Relaxed crystal structures

Hf2Ta2C3S (R3m), no spin, relaxed in r2SCAN:
{"group": "R3m", "cell": {"a": 3.263, "c": 33.92}, "sites": [["S", "3a", 0, 0, 0], ["Hf", "3a", 0, 0, 0.3898], ["C", "3a", 0, 0, 0.7579], ["Ta", "3a", 0, 0, 0.1287], ["C", "3a", 0, 0, 0.4991], ["Hf", "3a", 0, 0, 0.8716], ["C", "3a", 0, 0, 0.2466], ["Ta", "3a", 0, 0, 0.6112]]}

Hf2Ta2SiC3 (R3m), no spin, relaxed in r2SCAN:
{"group": "R3m", "cell": {"a": 3.211, "c": 35.516}, "sites": [["Si", "3a", 0, 0, 0], ["Hf", "3a", 0, 0, 0.3943], ["C", "3a", 0, 0, 0.7622], ["Ta", "3a", 0, 0, 0.1318], ["C", "3a", 0, 0, 0.5009], ["Hf", "3a", 0, 0, 0.8721], ["C", "3a", 0, 0, 0.245], ["Ta", "3a", 0, 0, 0.6111]]}

HfTaN2 (C2/m), no spin, relaxed in r2SCAN:
{"group": "C2/m", "cell": {"a": 10.363, "b": 3.148, "c": 5.602, "beta": 101.01}, "sites": [["Hf", "4i", 0.381, 0, 0.137], ["Ta", "4i", 0.1434, 0, 0.3878], ["N", "2a", 0, 0, 0], ["N", "4i", 0.2513, 0, 0.7694], ["N", "2d", 0, 0.5, 0.5]]}

Hf2Ta2CN3 (C2/m), no spin, relaxed in r2SCAN:
{"group": "C2/m", "cell": {"a": 10.479, "b": 3.174, "c": 5.512, "beta": 99.85}, "sites": [["Hf", "4i", 0.3781, 0, 0.1321], ["Ta", "4i", 0.1175, 0, 0.3888], ["N", "2a", 0, 0, 0], ["N", "4i", 0.2528, 0, 0.7488], ["C", "2d", 0, 0.5, 0.5]]}

Hf2Ta2C3Cl (R3m), no spin, relaxed in r2SCAN:
{"group": "R3m", "cell": {"a": 3.24, "c": 40.138}, "sites": [["Cl", "3a", 0, 0, 0], ["Hf", "3a", 0, 0, 0.3789], ["C", "3a", 0, 0, 0.7416], ["Ta", "3a", 0, 0, 0.107], ["C", "3a", 0, 0, 0.4714], ["Hf", "3a", 0, 0, 0.8374], ["C", "3a", 0, 0, 0.2073], ["Ta", "3a", 0, 0, 0.5665]]}

Hf2Ta2C3F (R3m), no spin, relaxed in r2SCAN:
{"group": "R3m", "cell": {"a": 3.206, "c": 37.95}, "sites": [["F", "3a", 0, 0, 0.013], ["Hf", "3a", 0, 0, 0.3805], ["C", "3a", 0, 0, 0.745], ["Ta", "3a", 0, 0, 0.1126], ["C", "3a", 0, 0, 0.4791], ["Hf", "3a", 0, 0, 0.8478], ["C", "3a", 0, 0, 0.2194], ["Ta", "3a", 0, 0, 0.581]]}
